HfZrFe7 (Cm)

HfZrFe7 was modelled from Zr2Fe7 (C2/m; itself a constructed crystal) by making a 1 + 1 superlattice of Zr and Hf (001) planes.

We optimised the atoms and lattice with plane-wave PBEsol in GPAW, keeping the symmetry. We then ran r2SCAN (VASP) and mBEEF (VASP) on the result. For comparison we relaxed it with the machine-learned potential PET-OMat-S.

Computing times, on virtual CPUs of a shared Intel Xeon server
Method | k-points | One run
PBEsol (GPAW) | 7×7×5 | 3.7 min on 8 CPUs
r2SCAN (VASP) | 7×7×5 | not given
mBEEF (VASP) | 7×7×5 | not given
PET-OMat-S | n/a | under 1 s on 1 CPU
PBEsol+DMFT (w2dynamics) | 8×8×6 | not given
One run is the wall time to compute the 9-atom cell from scratch, at fixed geometry with those k-points, plus any analysis of its bands, orbitals and charges, which differs between methods. DMFT's k-points and times are for primitive cells, which can have fewer atoms, and one run covers its bands and all the iterations of its loop.

mBEEF is a meta-GGA that was fitted to molecules, solids and adsorption together. The density of states is a broadened average over interpolated bands, and can be 20% or more from the value at the Fermi level itself. The spins were started parallel, and another order may lie lower.

The crystal is monoclinic (Cm). Its primitive cell in extended XYZ format, in Å:
9
Lattice="2.3773 -4.1211 0.0044 -2.3825 -4.1206 0.0022 -0.7905 1.3704 -5.9927" pbc="T T T"
Fe 0 -0.001 -0.006
Fe -0.003 -4.122 0
Fe -1.19 -2.06 -0.002
Fe 0.388 -3.423 -3.922
Fe -1.178 -3.441 -2.06
Fe 1.186 -4.824 -2.058
Fe -1.991 -2.049 -3.924
Hf 1.197 -2.074 -1.57
Zr 0.393 -0.681 -4.414

Property | Method and value
Formation energy (eV/atom) | PBEsol gives −0.204, PET-OMat-S gives −0.183
Spin moment per atom (μB) | PBEsol gives 1.45, r2SCAN gives 1.67, mBEEF gives 1.67
Volume per atom (Å³) | PBEsol gives 13.06, PET-OMat-S gives 13.44
Bulk modulus (GPa) | PET-OMat-S gives 150
Density of states within 0.4 eV of E_F (states/eV per atom) | PBEsol gives 1.05, r2SCAN gives 0.59, mBEEF gives 0.68

It has no band gap in PBEsol, and the states at the Fermi level are mainly Fe d. Dynamical mean-field theory (PBEsol+DMFT in w2dynamics; U = 6.6 eV and J = 0.82 eV on Fe d) describes the paramagnet at 600 K. Such results depend on U and J. The paramagnet is a metal whose quasiparticles are damped, so its mass enhancement is rough. It has a mass enhancement of 2.6 and unscreened d moments of up to 1.4 μB.

At 0 K, PET-OMat-S finds no imaginary vibration in a supercell of 72 atoms.